Relaxed surfaces of Ga2MgSnN4 (Pmn21)

Miller indices refer to the conventional cell with roughly a = 6.6 Å, b = 5.7 Å, c = 5.3 Å. A slab's termination, or an adsorbate's site, needn't be the most stable one. Unless it was free, the lattice is the bulk crystal's, which may come from another functional.

A (110) slab (12 Ga, 6 Mg, 24 N and 6 Sn atoms), relaxed in r2SCAN:
48
Lattice="5.3278 0 0 0 8.7332 0 0 0 26.6536" pbc="T T F"
N 0.637 1.784 7.182
Mg 2.622 1.772 7.215
N 3.406 8.71 7.503
Ga 5.203 0.2 7.777
N 0.75 5.04 8.358
Sn 0.041 3.141 8.56
N 3.282 3.137 8.665
Ga 2.555 4.874 8.674
N 0.6 8.025 9.317
Sn 2.668 8.09 9.263
Ga 0.012 6.209 9.681
N 3.396 6.199 9.681
Ga 2.66 2.449 10.474
N 0.713 2.556 10.461
N 3.247 0.616 10.838
Mg 0.025 0.653 10.846
N 0.593 5.589 11.492
Mg 2.695 5.614 11.554
Ga 0.011 3.726 11.827
N 3.379 3.684 11.802
Ga 2.668 0.018 12.623
N 0.718 0.048 12.681
Sn 0.013 6.883 12.997
N 3.262 6.923 13.055
N 0.598 3.078 13.599
Sn 2.677 3.119 13.656
N 3.382 1.22 13.973
Ga 0.004 1.251 14.031
Ga 2.675 6.275 14.827
N 0.715 6.318 14.852
Mg 0.031 4.387 15.1
N 3.257 4.412 15.162
Mg 2.689 0.615 15.807
N 0.583 0.652 15.815
N 3.377 7.445 16.193
Ga 5.323 7.553 16.18
N 0.733 3.802 16.973
Ga 2.676 3.793 16.973
N 3.264 1.976 17.336
Sn 0.004 1.912 17.391
Ga 5.219 5.127 17.979
N 0.618 6.864 17.989
Sn 2.705 6.861 18.094
N 3.414 4.961 18.296
Ga 2.539 1.068 18.877
N 0.742 1.291 19.15
Mg 5.286 8.229 19.439
N 3.301 8.217 19.471

A (010) slab (8 Ga, 4 Mg, 16 N and 4 Sn atoms), relaxed in r2SCAN:
32
Lattice="5.3278 0 0 0 6.5926 0 0 0 24.0191" pbc="T T F"
N 3.404 1.668 7.208
N 3.404 4.924 7.208
Ga 5.181 1.652 7.513
Ga 5.181 4.94 7.513
N 0.644 0 8.082
Sn 2.717 0 8.068
N 0.633 3.296 8.146
Mg 2.691 3.296 8.082
N 3.248 0 10.134
Mg 0.02 0 10.178
Sn 0.002 3.296 10.177
N 3.261 3.296 10.181
Ga 2.683 1.634 11.051
N 0.728 1.654 11.138
N 0.728 4.939 11.138
Ga 2.683 4.958 11.051
N 3.392 1.643 12.881
N 3.392 4.95 12.881
Ga 0.019 1.662 12.968
Ga 0.019 4.931 12.968
N 0.597 0 13.838
Sn 2.666 0 13.842
Mg 2.684 3.296 13.841
N 0.584 3.296 13.885
Mg 0.027 0 15.937
N 3.297 0 15.873
N 3.308 3.296 15.937
Sn 0.054 3.296 15.951
Ga 2.517 1.644 16.507
Ga 2.517 4.949 16.507
N 0.74 1.628 16.811
N 0.74 4.965 16.811

A (100) slab (8 Ga, 4 Mg, 16 N and 4 Sn atoms), relaxed in r2SCAN with the first 16 atoms held:
32
Lattice="5.3278 0 0 0 5.7276 0 0 0 25.8677" pbc="T T F"
Mg 0.021 0.994 10.456
N 3.249 1.01 10.456
N 0.588 4.697 10.456
Sn 2.668 4.755 10.456
Ga 2.663 1.936 12.104
N 0.713 1.986 12.115
N 3.377 3.742 12.094
Ga 5.327 3.792 12.105
Sn 0.004 0.973 13.753
N 3.252 1.03 13.753
N 0.585 4.718 13.753
Mg 2.685 4.734 13.753
Ga 2.663 1.936 15.401
N 0.713 1.986 15.39
N 3.377 3.742 15.411
Ga 5.327 3.792 15.401
N 3.261 0.972 7.219
N 0.621 4.68 7.172
Mg 2.617 4.782 7.208
Sn 5.237 0.809 7.309
Ga 2.683 1.931 8.78
N 0.73 2 8.751
N 3.377 3.738 8.798
Ga 5.327 3.796 8.781
N 3.28 1.007 17.046
N 0.61 4.699 17.041
Mg 0.041 0.959 17.136
Sn 2.685 4.771 17.084
Ga 2.534 2.103 18.463
Ga 5.265 3.547 18.453
N 3.435 3.733 18.684
N 0.753 1.95 18.764

A (210) slab (16 Ga, 8 Mg, 32 N and 8 Sn atoms), relaxed in r2SCAN:
64
Lattice="5.3278 0 0 0 13.2169 0 0 0 23.9188" pbc="T T F"
N 0.741 2.562 7.178
N 0.638 5.722 7.218
Mg 2.623 5.743 7.256
N 0.738 9.134 7.264
N 0.571 12.324 7.316
Sn 2.527 12.4 7.371
Ga 2.5 2.515 7.515
Ga 2.537 9.086 7.597
Mg 0.019 0.935 8.049
Ga 0.06 4.103 8.015
N 3.421 4.072 8.1
Sn 0.047 7.398 8.103
Ga 0.03 10.685 8.101
N 3.406 10.691 8.068
N 3.292 0.877 8.185
N 3.288 7.476 8.203
N 0.604 4.077 10.032
N 0.583 10.683 10.042
N 0.717 0.902 10.074
Ga 2.652 0.867 10.124
Sn 2.672 4.147 10.054
Ga 2.654 7.438 10.124
N 0.718 7.52 10.088
Mg 2.684 10.726 10.102
N 3.395 2.437 10.946
Ga 0.022 2.484 10.962
Mg 0.042 5.817 11.013
N 3.378 9.021 10.987
Ga 0.006 9.06 10.985
Sn 0.015 12.428 10.984
N 3.26 12.474 11.038
N 3.273 5.845 11.051
N 0.609 2.44 12.867
Mg 2.706 2.467 12.906
N 0.596 9.027 12.881
Sn 2.679 9.073 12.935
Ga 2.67 12.441 12.934
N 0.714 12.48 12.932
N 0.731 5.847 12.973
Ga 2.686 5.8 12.957
N 3.382 0.764 13.831
Ga 5.318 0.846 13.795
N 3.38 7.382 13.845
Ga 5.316 7.417 13.794
Mg 0.02 10.775 13.817
Sn 0.008 4.137 13.865
N 3.268 4.207 13.886
N 3.247 10.819 13.877
N 0.624 0.808 15.716
N 0.628 7.407 15.734
Sn 2.71 0.887 15.816
N 0.757 4.212 15.818
Ga 2.694 10.816 15.818
Ga 2.724 4.181 15.904
Mg 2.683 7.35 15.87
N 0.742 10.81 15.851
Ga 5.201 12.415 16.322
Ga 5.163 5.769 16.404
Sn 5.191 9.101 16.548
N 3.235 9.177 16.603
Mg 5.287 2.541 16.663
N 3.302 2.562 16.701
N 3.405 5.722 16.741
N 3.402 12.367 16.654
